Relaxed surfaces of LiCo2As2Ga9Ni6 (P2/m)

Miller indices refer to the conventional cell with roughly a = 7.0 Å, b = 8.1 Å, c = 4.8 Å, beta = 90.0°. A slab's termination, or an adsorbate's site, needn't be the most stable one. Unless it was free, the lattice is the bulk crystal's, which may come from another functional.

A (010) slab (2 As, 2 Co, 9 Ga, 1 Li and 6 Ni atoms), relaxed in RPBE with the first 10 atoms held:
20
Lattice="4.8917 0 0 0.0557 7.1529 0 0 0 20.317" pbc="T T F"
Li 0 0 5.562
As 1.596 2.271 5.746
As 3.351 4.882 5.746
Co 4.027 2.625 5.94
Co 0.92 4.528 5.94
Ga 3.189 1.165 7.818
Ga 1.758 5.988 7.818
Ni 0.728 1.216 7.853
Ga 0.028 3.576 7.904
Ni 4.219 5.937 7.853
Ga 0 0 9.902
Ni 4.226 2.406 9.908
Ni 0.721 4.747 9.908
Ga 1.799 2.375 9.972
Ga 3.148 4.778 9.972
Ni 0.677 1.204 11.92
Ni 4.27 5.949 11.92
Ga 3.14 1.15 12.076
Ga 0.028 3.576 12.141
Ga 1.807 6.003 12.076

A (010) slab (2 As, 2 Co, 9 Ga, 1 Li and 6 Ni atoms), relaxed in RPBE with the first 10 atoms held:
20
Lattice="4.8917 0 0 0.0557 7.1529 0 0 0 20.317" pbc="T T F"
Ga 3.139 1.155 5.733
Ga 0.028 3.576 5.688
Ga 1.808 5.998 5.733
Ni 0.685 1.209 5.891
Ni 4.262 5.944 5.891
Ga 0 0 7.89
Ga 1.818 2.359 7.89
Ni 4.245 2.377 7.89
Ni 0.702 4.776 7.89
Ga 3.13 4.794 7.89
Ga 0.028 3.576 9.843
Ni 0.703 1.162 10.031
Ga 3.154 1.189 10.023
Ga 1.793 5.964 10.023
Ni 4.244 5.991 10.031
Co 4.033 2.638 11.846
Co 0.915 4.515 11.846
As 1.592 2.273 12.079
As 3.356 4.88 12.079
Li 0 0 12.316

A (010) slab with H added as an adsorbate (4 As, 4 Co, 18 Ga, 1 H, 2 Li and 12 Ni atoms), relaxed in RPBE with the first 20 atoms held:
41
Lattice="-4.836 7.1529 0 -4.9474 -7.1529 0 0 0 20.317" pbc="T T F"
Li -4.892 0 5.562
Li 0 0 5.562
As -6.488 -2.271 5.746
As -1.596 -2.271 5.746
As -8.187 2.271 5.746
As -3.295 2.271 5.746
Co -5.812 -4.528 5.94
Co -4.027 -2.625 5.94
Co -5.756 2.625 5.94
Co -3.972 4.528 5.94
Ga -8.081 -1.165 7.818
Ga -3.189 -1.165 7.818
Ga -6.594 1.165 7.818
Ga -1.703 1.165 7.818
Ni -4.219 -5.937 7.853
Ga -4.92 -3.576 7.904
Ni -5.62 -1.216 7.853
Ni -4.164 1.216 7.853
Ga -4.864 3.576 7.904
Ni -5.564 5.937 7.853
Ni -5.616 -4.763 9.927
Ga -6.667 -2.39 9.924
Ni -4.216 -2.4 9.918
Ga -4.892 0 9.9
Ga 0 0 9.897
Ni -5.568 2.4 9.918
Ga -3.116 2.39 9.924
Ni -4.167 4.763 9.927
Ga -1.79 -2.365 10.006
Ga -7.993 2.365 10.006
Ni -5.55 -1.203 11.926
Ni -4.233 1.203 11.926
Ni -4.33 -5.982 11.988
Ga -7.982 -1.244 12.046
Ga -1.801 1.244 12.046
Ni -5.453 5.982 11.988
Ga -3.124 -1.125 12.109
Ga -6.659 1.125 12.109
Ga -4.895 -3.568 12.153
Ga -4.888 3.568 12.153
H 0 0 13.009

A (010) slab with H added as an adsorbate (4 As, 4 Co, 18 Ga, 1 H, 2 Li and 12 Ni atoms), relaxed in RPBE with the first 20 atoms held:
41
Lattice="-4.836 7.1529 0 -4.9474 -7.1529 0 0 0 20.317" pbc="T T F"
Li -4.892 0 5.562
Li 0 0 5.562
As -6.488 -2.271 5.746
As -1.596 -2.271 5.746
As -8.187 2.271 5.746
As -3.295 2.271 5.746
Co -5.812 -4.528 5.94
Co -4.027 -2.625 5.94
Co -5.756 2.625 5.94
Co -3.972 4.528 5.94
Ga -8.081 -1.165 7.818
Ga -3.189 -1.165 7.818
Ga -6.594 1.165 7.818
Ga -1.703 1.165 7.818
Ni -4.219 -5.937 7.853
Ga -4.92 -3.576 7.904
Ni -5.62 -1.216 7.853
Ni -4.164 1.216 7.853
Ga -4.864 3.576 7.904
Ni -5.564 5.937 7.853
Ni -5.598 -4.754 9.919
Ga -6.693 -2.365 9.939
Ni -4.231 -2.412 9.936
Ga -9.759 0.01 9.922
Ga -4.847 -0.002 9.888
Ga -7.986 2.391 9.926
Ni -5.572 2.398 9.929
Ni -4.175 4.743 9.91
Ga -1.797 -2.355 9.984
Ga -3.089 2.377 9.97
Ni -5.589 -1.166 11.919
Ni -4.203 1.214 11.925
Ni -5.503 5.966 11.931
Ni -4.261 -5.848 11.983
Ga -5.037 -3.53 12.141
Ga -8.038 -1.187 12.071
Ga -3.148 -1.134 12.098
Ga -6.603 1.125 12.083
Ga -1.75 1.158 12.1
Ga -4.858 3.581 12.141
H -8.05 1.847 13.02

A (010) slab (4 As, 4 Co, 18 Ga, 2 Li and 12 Ni atoms), relaxed in RPBE with the first 20 atoms held:
40
Lattice="-4.836 7.1529 0 -4.9474 -7.1529 0 0 0 20.317" pbc="T T F"
Ga -4.92 -3.576 5.688
Ga -8.031 -1.155 5.733
Ga -3.139 -1.155 5.733
Ga -6.644 1.155 5.733
Ga -1.752 1.155 5.733
Ga -4.864 3.576 5.688
Ni -4.262 -5.944 5.891
Ni -5.577 -1.209 5.891
Ni -4.207 1.209 5.891
Ni -5.521 5.944 5.891
Ni -5.594 -4.776 7.89
Ga -6.709 -2.359 7.89
Ni -4.245 -2.377 7.89
Ga -1.818 -2.359 7.89
Ga -4.892 0 7.89
Ga 0 0 7.89
Ga -7.966 2.359 7.89
Ni -5.538 2.377 7.89
Ga -3.074 2.359 7.89
Ni -4.189 4.776 7.89
Ga -4.925 -3.579 9.852
Ga -4.855 3.576 9.852
Ni -4.269 -5.993 10.029
Ga -8.025 -1.191 10.026
Ni -5.572 -1.156 10.02
Ga -3.132 -1.193 10.032
Ga -6.649 1.192 10.027
Ni -4.208 1.154 10.02
Ga -1.756 1.19 10.027
Ni -5.512 5.991 10.03
Co -3.975 -2.678 11.845
Co -5.808 2.677 11.845
Co -5.911 -4.453 11.852
Co -3.87 4.452 11.851
As -3.45 -4.932 12.112
As -6.396 -2.18 12.113
As -3.387 2.176 12.12
As -6.333 4.932 12.106
Li -9.767 -0.007 12.32
Li -4.887 -0.002 12.318
